Crystal record: BaLa3P3S (P-6m2)

This crystal was built from BaLa3As3S (P-6m2; itself a randomly generated crystal) by replacing As by P.

Method
Structure relaxed by PBE in the program VASP. Also run on that structure: the hybrid PBE0 (VASP). Relaxed separately: the machine-learned potential PET-OMat-S.

Computing times, on virtual CPUs of a shared server
Method | k-points | One run
PBE (VASP) | 6×6×2 | 2.9 min on 1 CPU
PBE0 (VASP) | 3×3×1 | 2.5 min on 4 CPUs
PET-OMat-S | n/a | under 1 s on 1 CPU
One run is the wall time to compute the 8-atom cell from scratch, at fixed geometry with those k-points, plus any analysis of its bands, orbitals and charges, which differs between methods.

A machine-learned potential finds that this structure, once disturbed, distorts and gains at least 230 meV per atom. The PBE0 k-mesh misses a band edge, which was reached by a step of 0.08 eV along the PBE bands. The formation energy's elemental references include orthorhombic P and the S8 molecule.

Structure
The crystal is hexagonal, P-6m2 (No. 187), with a = 5.111 Å, c = 11.873 Å. Its sites are S 1b (0, 0, 1/2); P 2i (2/3, 1/3, 0.2536), 1a (0, 0, 0); Ba 1d (1/3, 2/3, 1/2); La 1e (2/3, 1/3, 0), 2g (0, 0, 0.2501).

Properties
Property | Method and value
Band gap (eV) | PBE gives 0.87, PBE0 gives 2.05
Formation energy (eV/atom) | PBE gives −1.421, PET-OMat-S gives −1.428
Volume per atom (Å³) | PBE gives 33.58, PET-OMat-S gives 33.51
Harmonic-mean electron mass (m_e) | PBE gives 0.996
Harmonic-mean hole mass (m_e) | PBE gives 0.43

In PBE the gap is indirect; the valence edge is mainly P p and La f; the conduction edge is mainly La d. mBJ in the program VASP has no result, as it failed a test of convergence. The hybrid HSE06@PBE in the program GPAW has no result, as it didn't converge within the allowed steps.

Stability
At 0 K, PET-OMat-S finds it unstable against strain.